Relaxed structures from a DFT study of these cases:
- an N dangling bond (backed by two Si and one Al) near the interface of Si3N4 on the polar faces of Al0.25Ga0.75N
- an N dangling bond (backed by two Si and one Al) with Se in place of the N near the interface of Si3N4 on the polar faces of Al0.25Ga0.75N

They can include metastable forms and reference structures, such as a clean host or a free molecule. Learned potentials proposed many of the starting structures, and made any amorphous part.

A periodic cell (Al20Ga55H20N145SeSi50, charge +2), relaxed in r2SCAN:
291
Lattice="11.4786 0 0 -0.4415 11.4701 0 -0.3003 -0.2072 23.7841" pbc="T T T"
H 7.248 10.326 0.02
N 10.198 1.2 0.475
N 0.045 6.629 0.536
N 9.175 4.404 0.678
N 6.99 1.982 0.776
N 3.837 2.715 0.83
N 0.751 3.521 0.838
N 6.089 5.027 0.756
N 2.125 8.901 0.832
N 10.561 9.683 0.81
N 4.305 11.08 0.778
N 8.301 7.371 0.912
N 5.242 8.044 0.901
N 1.637 0.423 0.958
N 3.097 5.806 0.96
N 7.464 10.425 1.001
Ga 8.739 2.5 1.243
Ga 10.136 7.86 1.322
Al 9.245 10.968 1.306
Ga 6.538 0.283 1.427
Ga 3.37 0.897 1.438
Al 0.394 1.687 1.357
Ga 5.692 3.192 1.395
Ga 10.95 4.873 1.397
Ga 7.836 5.573 1.438
Al 4.774 6.274 1.442
Ga 1.782 7.059 1.374
Al 0.835 10.183 1.405
Ga 2.575 4.087 1.452
Ga 6.986 8.634 1.537
Ga 3.902 9.331 1.492
N 8.786 2.523 3.248
N 9.223 10.945 3.223
N 0.351 1.763 3.267
N 10.96 4.852 3.308
N 10.098 7.849 3.283
N 0.855 10.084 3.315
N 6.523 0.216 3.371
N 3.485 0.963 3.381
N 5.658 3.33 3.35
N 2.57 4.065 3.397
N 7.821 5.554 3.361
N 4.819 6.336 3.363
N 1.732 7.12 3.365
N 6.943 8.619 3.446
N 3.892 9.328 3.417
Ga 1.675 0.455 3.909
Ga 10.089 1.249 3.935
Ga 6.994 2.025 3.924
Ga 9.196 4.295 3.945
Al 3.038 5.837 3.917
Ga 10.538 9.656 3.918
Ga 3.9 2.766 3.978
Ga 0.797 3.527 3.961
Al 6.085 5.065 3.966
Ga -0.041 6.616 3.982
Ga 8.328 7.348 3.966
Al 5.212 8.087 4.007
Al 2.133 8.866 3.987
Ga 7.452 10.441 3.956
Ga 4.339 11.151 4.026
N 2.99 5.856 5.841
N 1.678 0.478 5.879
N 10.086 1.244 5.89
N 6.981 1.977 5.896
N 3.886 2.771 5.921
N 0.764 3.558 5.919
N 9.242 4.315 5.899
N 6.1 5.057 5.854
N -0.041 6.569 5.937
N 8.33 7.37 5.907
N 5.185 8.141 5.891
N 2.155 8.865 5.892
N 10.523 9.663 5.873
N 7.417 10.467 5.909
N 4.359 11.144 5.982
Al 6.546 0.23 6.505
Ga 3.436 0.985 6.534
Ga 8.754 2.517 6.505
Ga 5.66 3.274 6.522
Ga 2.557 4.067 6.514
Al 10.969 4.815 6.516
Ga 7.866 5.571 6.49
Ga 4.765 6.329 6.501
Al 1.71 7.104 6.474
Ga 10.106 7.885 6.52
Ga 6.975 8.656 6.484
Al 3.885 9.378 6.511
Ga 0.818 10.164 6.522
Ga 9.201 10.933 6.529
Ga 0.372 1.753 6.55
N 6.543 0.24 8.409
N 10.969 4.805 8.422
N 7.814 5.573 8.438
N 1.712 7.101 8.367
N 6.947 8.64 8.438
N 3.912 9.347 8.416
N 3.396 1.033 8.496
N 0.399 1.721 8.532
N 8.747 2.53 8.456
N 5.616 3.304 8.49
N 2.591 4.031 8.483
N 4.816 6.327 8.468
N 10.098 7.925 8.474
N 0.827 10.218 8.498
N 9.197 10.942 8.489
Ga 9.18 4.332 9.03
Al 6.093 5.05 9.04
Ga -0.048 6.61 9.014
Ga 8.308 7.376 9.005
Al 5.226 8.097 8.989
Ga 4.306 11.19 8.983
Al 1.701 0.475 9.149
Ga 10.07 1.262 9.108
Ga 6.972 2.021 9.068
Al 3.877 2.779 9.082
Ga 0.822 3.537 9.125
Ga 3.013 5.833 9.079
Ga 2.114 8.871 9.054
Ga 7.418 10.424 9.063
Ga 10.544 9.718 9.155
N -0.02 6.642 10.948
N 8.343 7.397 10.938
N 5.219 8.103 10.889
N 4.267 11.137 10.913
N 7.023 2.009 11.048
N 3.873 2.791 10.991
N 9.157 4.345 10.983
N 6.116 5.028 10.954
N 2.966 5.864 11.043
N 2.136 8.825 11.027
N 7.417 10.424 11.039
N 1.67 0.471 11.091
N 10.04 1.334 11.068
N 0.788 3.521 11.14
N 10.536 9.779 11.182
Al 3.898 9.36 11.363
Ga 6.459 0.198 11.54
Ga 10.935 4.882 11.538
Al 8.748 2.608 11.602
Ga 5.642 3.239 11.599
Ga 7.839 5.655 11.55
Ga 4.767 6.317 11.557
Ga 10.12 7.921 11.55
Ga 6.972 8.618 11.572
Ga 3.463 0.992 11.678
Al 0.333 1.728 11.652
Al 1.669 7.088 11.66
Ga 9.116 11.051 11.729
Ga 2.576 4.077 11.761
Ga 0.91 10.128 11.828
H 0.194 1.532 13.231
H 3.742 1.09 13.269
N 6.131 0.058 13.389
N 8.804 3.005 13.433
N 10.629 5.217 13.471
N 5.054 6.005 13.451
N 1.377 7.044 13.549
N 10.121 7.867 13.459
N 7.101 8.286 13.466
N 2.909 4.266 13.649
N 5.535 3.085 13.721
N 7.914 5.937 13.722
Se 4.235 9.085 13.693
N 9.011 0.013 13.804
N 1.428 9.732 13.827
H 6.514 3.322 13.923
H -0.216 4.503 13.893
Si 9.003 4.611 14.035
Si 8.59 7.63 14.049
Si -0.213 6.788 14.134
Si 4.507 4.557 14.209
Si 6.242 6.926 14.181
H 0.381 2.663 14.269
H 9.318 11.001 14.349
Si 5.555 1.321 14.447
Si 2.256 8.251 14.387
Si 6.954 11.16 14.488
Si 8.796 1.727 14.58
N 0.488 3.413 14.97
Si 2.122 3.881 15.114
Si 0.862 10.585 15.136
N 7.221 1.352 15.161
N 1.494 0.789 15.366
N 10.656 10.619 15.597
N 3.333 2.716 15.688
N 9.148 4.326 15.682
N 8.593 8.008 15.736
N 4.636 0.438 15.766
N 10.066 1.827 15.769
N 5.89 7.463 15.803
N 6.578 10.139 15.771
N 4.699 4.793 15.925
N -0.362 6.782 15.882
Si 10.583 3.449 16.044
N 2.79 7.931 16.048
Si 2.996 1.149 16.135
Si -0.132 0.791 16.159
H 9.038 5.107 16.319
N 1.941 5.217 16.253
Si 7.098 8.598 16.329
Si 4.445 7.824 16.672
Si 4.52 3.306 16.828
Si 9.875 7.613 16.803
N 1.339 10.002 16.754
Si 5.27 10.823 16.764
H 6.437 2.056 16.924
Si 0.503 5.722 17.027
Si 3.437 5.361 17.055
Si -0.306 10.202 17.212
N 4.297 9.477 17.306
N 11.074 4.188 17.477
Si 2.552 9.088 17.451
N 5.682 2.329 17.561
H 6.837 6.032 17.708
N 2.597 1.328 17.783
N -0.119 0.326 17.888
N 4.095 6.654 17.933
N 10.384 8.91 17.857
N 6.849 0.092 18.021
N 3.487 3.969 18.043
N 9.419 6.441 17.954
N 7.136 8.764 18.028
H 2.085 0.573 18.215
N 0.625 6.72 18.452
H 8.71 2.132 18.624
Si 7.95 5.986 18.665
Si 2.673 2.7 18.797
Si 7.39 10.357 18.753
Si 10.073 3.868 18.929
Si 5.901 1.25 19.002
N 9.653 2.193 18.997
N 8.377 4.421 19.204
N 2.132 8.827 19.192
Si 10.375 0.678 19.308
Si 10.589 6.499 19.25
N 8.998 10.664 19.375
Si 10.132 9.29 19.542
Si 6.525 8.119 19.582
Si 4.302 6.258 19.664
N 4.977 -0.1 19.797
N 1.316 3.006 19.836
Si 1.631 7.245 19.802
N 10.952 4.959 19.942
N 3.844 2.269 19.952
N 5.444 4.882 20.003
N 2.593 5.838 20.124
N 7.516 6.853 20.116
N 4.911 7.909 20.11
N 6.416 2.46 20.204
N 9.915 7.757 20.195
N 6.653 9.747 20.184
Si 7.125 4.031 20.292
N 2.153 0.302 20.362
Si 1.739 10.044 20.442
Si 1.151 4.636 20.479
N -0.006 9.872 20.492
Si 4.907 3.353 20.601
Si 3.786 0.718 20.651
Si 4.794 9.715 20.667
Si 1.138 1.573 20.922
N 11.001 0.916 21.017
H -0.356 10.686 21.014
Si 8.707 7.36 21.344
N 0.723 7.345 21.411
H 0.198 8.22 21.382
N 3.151 9.861 21.536
Si 7.273 10.088 21.785
N 8.373 0.278 22.018
N 7.354 4.304 22.029
N 0.795 4.816 22.19
N 9.559 6.012 22.218
N 8.221 8.74 22.184
N 4.086 0.932 22.325
N 4.513 3.635 22.253
N 5.54 10.135 22.268
H 7.57 0.819 22.363
Si 9.811 1.249 22.388
N 1.676 2.278 22.404
N 10.116 3.028 22.376
H 5.476 6.129 22.374
Si -0.15 6.227 22.506
Si 8.964 4.391 22.69
Si 5.769 4.742 22.788
Si 4.06 10.819 22.817
Si 3.433 2.402 22.896
Si 0.375 3.338 22.899
H 1.904 8.672 23.594
H 10.204 9.45 23.57
H 7.939 7.327 23.687
H 4.973 7.901 23.664

A periodic cell (Al20Ga55H20N145SeSi50, charge +3, net moment 1 μB), relaxed in r2SCAN:
291
Lattice="11.4786 0 0 -0.4415 11.4701 0 -0.3003 -0.2072 23.7841" pbc="T T T"
H 7.244 10.341 0.016
N 10.193 1.2 0.475
N 0.04 6.627 0.535
N 9.176 4.401 0.675
N 6.087 5.027 0.748
N 6.988 1.983 0.775
N 3.835 2.715 0.823
N 0.746 3.516 0.836
N 2.126 8.905 0.827
N 10.559 9.683 0.808
N 4.305 11.08 0.775
N 1.635 0.423 0.942
N 8.294 7.371 0.905
N 5.239 8.049 0.885
N 3.077 5.799 1.048
N 7.46 10.43 0.999
Ga 8.738 2.494 1.238
Ga 10.122 7.867 1.317
Al 9.243 10.97 1.302
Ga 6.534 0.286 1.425
Ga 3.361 0.884 1.431
Al 0.39 1.67 1.353
Ga 5.693 3.188 1.392
Ga 10.941 4.868 1.397
Ga 7.844 5.571 1.431
Al 4.841 6.29 1.444
Ga 1.716 7.11 1.396
Al 0.829 10.198 1.402
Ga 2.543 4.002 1.47
Ga 6.99 8.643 1.53
Ga 3.903 9.341 1.49
N 8.786 2.524 3.247
N 9.223 10.945 3.222
N 0.354 1.766 3.266
N 5.656 3.331 3.347
N 10.959 4.853 3.306
N 4.799 6.333 3.344
N 10.099 7.849 3.279
N 0.856 10.08 3.313
N 6.522 0.217 3.371
N 3.486 0.967 3.377
N 2.573 4.079 3.392
N 7.816 5.557 3.354
N 1.741 7.111 3.357
N 6.939 8.618 3.439
N 3.891 9.331 3.413
Ga 1.677 0.455 3.906
Ga 10.09 1.25 3.934
Ga 6.997 2.025 3.923
Ga 9.191 4.294 3.944
Ga 10.539 9.658 3.918
Ga 3.908 2.76 3.982
Ga 0.786 3.525 3.966
Al 6.086 5.06 3.963
Al 3.035 5.837 3.955
Ga -0.052 6.613 3.985
Ga 8.327 7.351 3.964
Al 5.21 8.097 4.005
Al 2.136 8.875 3.991
Ga 7.453 10.443 3.955
Ga 4.34 11.157 4.028
N 6.098 5.065 5.848
N 1.683 0.48 5.88
N 10.091 1.247 5.889
N 6.982 1.983 5.896
N 3.885 2.776 5.922
N 0.77 3.562 5.918
N 9.245 4.32 5.895
N 2.992 5.859 5.854
N -0.035 6.574 5.933
N 8.332 7.374 5.902
N 5.185 8.143 5.886
N 2.158 8.865 5.892
N 10.528 9.666 5.872
N 7.419 10.469 5.908
N 4.362 11.148 5.985
Al 6.551 0.234 6.505
Ga 3.439 0.987 6.539
Ga 8.758 2.522 6.501
Ga 5.662 3.281 6.52
Ga 2.558 4.067 6.527
Al 10.972 4.818 6.516
Ga 7.868 5.576 6.487
Ga 4.771 6.336 6.513
Al 1.711 7.11 6.485
Ga 10.107 7.89 6.52
Ga 6.978 8.659 6.484
Al 3.888 9.382 6.515
Ga 0.82 10.167 6.525
Ga 9.205 10.936 6.526
Ga 0.376 1.753 6.552
N 6.551 0.246 8.412
N 10.976 4.809 8.419
N 7.817 5.579 8.433
N 1.716 7.107 8.373
N 6.949 8.644 8.436
N 3.918 9.355 8.422
N 3.406 1.038 8.51
N 0.408 1.724 8.536
N 8.756 2.536 8.451
N 5.619 3.315 8.487
N 2.596 4.035 8.49
N 4.819 6.336 8.471
N 10.103 7.928 8.472
N 0.835 10.224 8.503
N 9.206 10.944 8.485
Ga 9.185 4.341 9.025
Al 6.099 5.061 9.042
Ga -0.045 6.613 9.018
Ga 8.312 7.381 9.005
Al 5.231 8.104 9.001
Ga 4.318 11.193 8.983
Ga 10.076 1.265 9.103
Ga 6.98 2.037 9.056
Al 3.887 2.789 9.085
Ga 0.825 3.541 9.13
Ga 3.017 5.839 9.086
Ga 2.119 8.874 9.061
Ga 7.429 10.423 9.056
Al 1.708 0.479 9.153
Ga 10.55 9.719 9.154
N -0.016 6.647 10.949
N 8.346 7.406 10.936
N 5.219 8.114 10.899
N 4.293 11.145 10.935
N 7.034 2.031 11.034
N 3.888 2.8 11.004
N 9.163 4.357 10.975
N 6.119 5.043 10.952
N 2.969 5.867 11.044
N 2.144 8.828 11.032
N 7.432 10.424 11.035
N 1.694 0.477 11.12
N 10.049 1.335 11.063
N 0.791 3.523 11.142
N 10.548 9.782 11.182
Al 3.903 9.36 11.379
Ga 6.503 0.224 11.498
Ga 10.938 4.887 11.54
Ga 3.492 1.009 11.628
Al 8.761 2.62 11.583
Ga 5.661 3.264 11.615
Ga 7.843 5.665 11.55
Ga 4.767 6.327 11.569
Ga 10.123 7.923 11.553
Ga 6.973 8.621 11.578
Al 0.336 1.735 11.661
Al 1.672 7.086 11.665
Ga 9.131 11.049 11.723
Ga 2.572 4.088 11.773
Ga 0.916 10.119 11.836
H 0.18 1.52 13.235
H 3.945 1.154 13.334
N 6.206 0.128 13.378
N 8.819 3.004 13.412
N 10.629 5.212 13.471
N 5.03 6.026 13.456
N 1.377 7.025 13.549
N 10.117 7.866 13.46
N 7.088 8.293 13.472
N 2.905 4.243 13.65
N 5.531 3.112 13.707
N 7.911 5.936 13.713
Se 4.148 9.236 13.731
N 9.022 -0.005 13.808
N 1.429 9.713 13.837
H -0.217 4.498 13.896
H 6.504 3.318 13.955
Si 9.002 4.61 14.03
Si 8.582 7.633 14.048
Si -0.217 6.782 14.135
Si 4.498 4.572 14.202
Si 6.238 6.917 14.177
H 0.37 2.652 14.272
H 9.341 10.992 14.348
Si 5.368 1.322 14.381
Si 2.235 8.213 14.417
Si 8.818 1.719 14.537
Si 6.973 11.136 14.51
N 0.481 3.396 14.976
N 7.189 1.341 15.071
Si 2.122 3.861 15.115
Si 0.868 10.581 15.145
N 1.492 0.786 15.363
N 10.659 10.61 15.591
N 3.35 2.69 15.679
N 9.136 4.316 15.675
N 8.585 8.001 15.737
N 4.615 0.41 15.763
N 10.048 1.816 15.761
N 5.872 7.472 15.787
N 6.569 10.134 15.778
N 4.692 4.787 15.92
N -0.365 6.775 15.881
Si 10.571 3.441 16.047
N 2.776 7.902 16.06
Si -0.14 0.784 16.155
Si 2.985 1.137 16.154
H 9.02 5.094 16.315
N 1.934 5.193 16.253
Si 7.09 8.586 16.333
Si 4.434 7.811 16.675
Si 4.523 3.3 16.826
Si 9.872 7.606 16.803
N 1.338 9.997 16.757
Si 5.256 10.815 16.769
H 6.416 2.03 16.915
Si 0.501 5.71 17.026
Si 3.431 5.349 17.054
Si -0.311 10.195 17.211
N 4.288 9.464 17.3
N 11.063 4.18 17.479
Si 2.547 9.078 17.457
N 5.684 2.324 17.56
H 6.836 6.023 17.708
N 2.581 1.324 17.794
N -0.128 0.321 17.881
N 4.093 6.642 17.934
N 10.381 8.903 17.855
N 6.85 0.09 18.013
N 3.49 3.959 18.041
N 9.418 6.433 17.953
N 7.129 8.757 18.028
H 2.055 0.579 18.225
N 0.626 6.71 18.452
H 8.693 2.133 18.664
Si 7.948 5.98 18.668
Si 2.671 2.7 18.799
Si 7.388 10.351 18.751
Si 10.072 3.861 18.935
Si 5.907 1.248 19.002
N 9.65 2.187 18.999
N 8.377 4.415 19.209
Si 10.587 6.493 19.248
N 2.13 8.82 19.194
Si 10.37 0.67 19.305
N 8.995 10.657 19.375
Si 10.131 9.282 19.543
Si 6.521 8.112 19.584
Si 4.303 6.251 19.665
N 4.977 -0.104 19.792
N 1.31 3.004 19.835
Si 1.631 7.24 19.802
N 3.835 2.268 19.961
N 5.446 4.877 20.012
N 10.955 4.955 19.95
N 2.593 5.832 20.129
N 7.513 6.847 20.116
N 4.908 7.904 20.112
N 6.414 2.451 20.214
N 9.919 7.749 20.196
N 6.65 9.742 20.183
Si 7.122 4.022 20.29
N 2.152 0.297 20.365
Si 1.736 10.04 20.444
Si 1.156 4.634 20.477
N -0.007 9.868 20.491
Si 3.785 0.713 20.646
Si 4.906 3.346 20.599
Si 4.793 9.709 20.665
Si 1.137 1.57 20.919
N 11 0.912 21.017
H -0.357 10.682 21.013
Si 8.706 7.358 21.338
N 0.732 7.346 21.42
H 0.203 8.219 21.383
N 3.15 9.855 21.538
Si 7.274 10.081 21.782
N 8.374 0.273 22.015
N 7.357 4.3 22.03
N 0.812 4.821 22.204
N 9.56 6.009 22.221
N 8.22 8.734 22.187
H 7.566 0.821 22.337
N 4.089 0.928 22.323
N 4.506 3.639 22.256
N 5.54 10.127 22.269
Si 9.812 1.243 22.38
N 1.677 2.28 22.401
N 10.122 3.027 22.377
H 5.473 6.129 22.376
Si -0.154 6.229 22.493
Si 8.966 4.389 22.685
Si 5.778 4.738 22.772
Si 4.061 10.815 22.81
Si 3.43 2.395 22.883
Si 0.374 3.333 22.891
H 4.983 7.923 23.65
H 1.896 8.68 23.588
H 10.202 9.453 23.567
H 7.936 7.335 23.678

A periodic cell (Al20Ga55H20N145SeSi50, charge +3, net moment 1 μB), relaxed in r2SCAN:
291
Lattice="11.4786 0 0 -0.4415 11.4701 0 -0.3003 -0.2072 23.7841" pbc="T T T"
H 7.248 10.335 0.018
N 10.19 1.206 0.476
N 0.034 6.633 0.54
N 9.17 4.407 0.68
N 6.984 1.987 0.772
N 3.828 2.722 0.829
N 0.741 3.522 0.839
N 6.082 5.031 0.755
N 2.125 8.909 0.825
N 10.558 9.687 0.806
N 4.299 11.089 0.779
N 1.633 0.427 0.936
N 8.291 7.375 0.908
N 5.236 8.053 0.887
N 3.074 5.804 1.049
N 7.459 10.433 1
Ga 8.734 2.498 1.243
Ga 10.119 7.872 1.32
Al 9.242 10.972 1.302
Ga 6.532 0.289 1.425
Ga 3.355 0.89 1.438
Al 0.39 1.673 1.354
Ga 5.69 3.189 1.396
Ga 10.936 4.872 1.402
Ga 7.841 5.576 1.438
Ga 1.713 7.115 1.397
Al 0.829 10.202 1.401
Ga 2.538 4.008 1.476
Al 4.837 6.296 1.45
Ga 6.988 8.646 1.534
Ga 3.901 9.346 1.492
N 8.788 2.522 3.246
N 9.227 10.944 3.22
N 0.358 1.764 3.266
N 5.659 3.329 3.348
N 10.962 4.851 3.308
N 4.801 6.332 3.347
N 10.102 7.848 3.278
N 0.861 10.08 3.311
N 6.524 0.216 3.369
N 3.487 0.966 3.38
N 2.576 4.079 3.395
N 7.818 5.554 3.357
N 1.744 7.111 3.357
N 6.941 8.616 3.44
N 3.894 9.33 3.413
Ga 1.68 0.452 3.911
Ga 10.095 1.247 3.933
Ga 7 2.022 3.925
Ga 9.195 4.292 3.946
Ga 10.544 9.656 3.917
Ga 3.911 2.758 3.986
Ga 0.79 3.523 3.969
Al 6.088 5.057 3.965
Al 3.038 5.835 3.959
Ga -0.048 6.612 3.986
Ga 8.331 7.349 3.964
Al 5.212 8.096 4.008
Al 2.139 8.874 3.993
Ga 7.457 10.442 3.954
Ga 4.344 11.156 4.03
N 6.105 5.057 5.846
N 1.693 0.471 5.882
N 10.102 1.238 5.885
N 6.991 1.976 5.894
N 3.894 2.768 5.924
N 0.781 3.554 5.918
N 9.256 4.312 5.893
N 2.998 5.852 5.856
N -0.024 6.568 5.93
N 8.341 7.366 5.898
N 5.19 8.136 5.887
N 2.165 8.858 5.894
N 10.538 9.658 5.868
N 7.428 10.464 5.904
N 4.369 11.141 5.987
Al 6.561 0.227 6.504
Ga 3.448 0.98 6.543
Ga 8.769 2.511 6.498
Ga 5.672 3.274 6.521
Ga 2.569 4.06 6.529
Al 10.985 4.812 6.514
Ga 7.877 5.568 6.485
Ga 4.778 6.327 6.513
Al 1.719 7.103 6.49
Ga 10.116 7.882 6.519
Ga 6.987 8.652 6.479
Al 3.895 9.375 6.517
Ga 0.827 10.158 6.531
Ga 9.216 10.925 6.523
Ga 0.386 1.745 6.551
N 6.565 0.234 8.41
N 8.774 2.516 8.443
N 11 4.8 8.413
N 7.832 5.563 8.424
N 1.731 7.097 8.378
N 6.961 8.632 8.424
N 3.927 9.345 8.424
N 3.421 1.027 8.517
N 0.427 1.71 8.531
N 5.635 3.301 8.487
N 2.615 4.023 8.494
N 4.83 6.321 8.469
N 10.117 7.914 8.463
N 0.844 10.211 8.507
N 9.223 10.924 8.478
Ga 9.207 4.325 9.013
Al 6.116 5.049 9.043
Ga -0.035 6.608 9.024
Ga 8.326 7.366 9
Al 5.247 8.09 8.989
Ga 7.446 10.408 9.048
Ga 4.335 11.181 8.982
Ga 10.096 1.242 9.093
Ga 6.998 2.024 9.052
Al 3.906 2.778 9.087
Ga 0.842 3.526 9.123
Ga 3.029 5.829 9.089
Ga 2.127 8.865 9.07
Al 1.721 0.463 9.16
Ga 10.56 9.696 9.166
N 9.204 4.324 10.941
N 6.136 5.029 10.946
N 8.357 7.389 10.914
N 5.236 8.096 10.877
N 4.315 11.128 10.937
N 10.083 1.297 11.047
N 7.056 2.016 11.033
N 3.917 2.785 11.018
N -0.001 6.645 10.951
N 2.159 8.82 11.044
N 7.452 10.409 11.023
N 1.715 0.458 11.127
N 0.829 3.502 11.136
N 2.983 5.852 11.061
N 10.559 9.752 11.188
Al 3.925 9.337 11.352
Ga 6.53 0.206 11.487
Ga 10.969 4.875 11.517
Ga 3.513 0.986 11.626
Al 8.805 2.59 11.55
Ga 5.699 3.263 11.612
Ga 7.88 5.634 11.573
Ga 4.799 6.308 11.557
Ga 10.11 7.899 11.593
Ga 7 8.598 11.556
Al 0.358 1.718 11.659
Ga 2.604 4.067 11.748
Al 1.681 7.082 11.68
Ga 9.153 11.019 11.724
Ga 0.913 10.1 11.87
H 0.22 1.537 13.239
H 4.008 1.179 13.327
N 6.243 0.108 13.37
N 8.93 2.93 13.367
N 10.764 5.164 13.45
N 8.07 5.772 13.503
N 5.023 6.107 13.472
N 10.028 7.799 13.491
N 7.067 8.277 13.458
N 1.384 7.042 13.571
N 5.581 3.156 13.743
N 2.975 4.249 13.702
Se 4.147 9.217 13.713
N 9.055 -0.035 13.811
N 1.315 9.722 13.84
H -0.052 4.489 13.86
Si 9.123 4.546 13.934
H 6.561 3.372 13.964
Si 8.456 7.408 14.022
Si -0.239 6.779 14.127
Si 5.653 7.543 14.113
Si 4.61 4.653 14.247
H 0.423 2.65 14.315
Si 5.458 1.33 14.367
Si 2.177 8.293 14.435
H 9.367 10.954 14.362
Si 8.87 1.691 14.515
Si 7.01 11.116 14.508
N 7.229 1.338 15.046
N 0.515 3.392 15.025
Si 0.794 10.591 15.133
Si 2.11 3.931 15.178
N 1.485 0.794 15.37
N 9.159 4.316 15.606
N 10.598 10.666 15.605
N 4.635 0.479 15.743
N 3.309 2.762 15.716
N 8.488 7.86 15.73
N 10.053 1.84 15.779
N 5.731 7.584 15.828
N 6.574 10.145 15.794
N -0.387 6.778 15.882
N 4.714 4.828 15.965
Si 2.99 1.153 16.12
Si 10.568 3.466 16.052
N 2.729 7.975 16.088
Si -0.143 0.818 16.183
H 8.981 5.117 16.199
N 1.937 5.256 16.28
Si 7.056 8.564 16.342
Si 9.815 7.585 16.781
Si 4.356 7.91 16.759
N 1.255 10.019 16.759
Si 5.25 10.855 16.771
H 6.426 2.059 16.933
Si 4.549 3.346 16.852
Si 0.477 5.75 17.039
Si 3.437 5.398 17.081
Si -0.386 10.213 17.208
N 4.215 9.568 17.343
N 11.055 4.205 17.486
Si 2.474 9.152 17.474
N 5.687 2.349 17.572
H 6.817 6.044 17.708
N 2.588 1.349 17.772
N 10.3 8.913 17.833
N -0.135 0.343 17.906
N 6.837 0.116 18.018
N 3.484 3.981 18.043
N 9.404 6.433 17.968
N 4.062 6.69 17.974
N 7.095 8.77 18.036
H 1.942 0.651 18.123
N 0.602 6.742 18.465
H 8.687 2.152 18.646
Si 7.929 5.992 18.668
Si 2.663 2.713 18.804
Si 7.367 10.366 18.752
Si 10.055 3.884 18.936
Si 5.897 1.264 19.022
N 9.634 2.208 19.007
N 8.356 4.427 19.213
N 2.099 8.849 19.206
Si 10.35 0.691 19.317
Si 10.566 6.511 19.259
N 8.973 10.677 19.376
Si 10.101 9.295 19.534
Si 6.506 8.128 19.599
Si 4.282 6.281 19.698
N 4.971 -0.081 19.809
N 1.303 3.022 19.832
Si 1.607 7.265 19.81
N 3.832 2.282 19.955
N 5.422 4.896 20.017
N 10.939 4.972 19.958
N 2.57 5.853 20.138
N 7.495 6.858 20.122
N 4.893 7.926 20.139
N 6.4 2.471 20.228
N 9.899 7.767 20.204
N 6.634 9.762 20.188
Si 7.111 4.038 20.301
N 2.136 0.321 20.355
Si 1.709 10.065 20.449
Si 1.137 4.651 20.482
N -0.034 9.887 20.483
Si 4.893 3.363 20.611
Si 3.769 0.727 20.651
Si 4.778 9.732 20.674
Si 1.122 1.588 20.92
N 10.985 0.931 21.021
H -0.391 10.699 21.003
Si 8.688 7.373 21.345
N 0.712 7.367 21.428
H 0.179 8.237 21.392
N 3.13 9.883 21.541
Si 7.257 10.1 21.787
N 8.36 0.29 22.021
N 7.344 4.316 22.038
N 0.798 4.835 22.208
N 9.546 6.024 22.227
N 8.198 8.749 22.191
N 4.072 0.945 22.327
N 4.49 3.655 22.264
N 5.524 10.146 22.275
H 7.556 0.836 22.354
Si 9.8 1.256 22.388
N 1.664 2.296 22.4
N 10.111 3.041 22.382
H 5.458 6.139 22.386
Si -0.168 6.243 22.501
Si 8.956 4.403 22.692
Si 5.767 4.748 22.784
Si 4.045 10.832 22.816
Si 3.416 2.408 22.892
Si 0.362 3.347 22.896
H 1.895 8.683 23.587
H 10.203 9.457 23.565
H 7.93 7.335 23.682
H 4.981 7.926 23.651
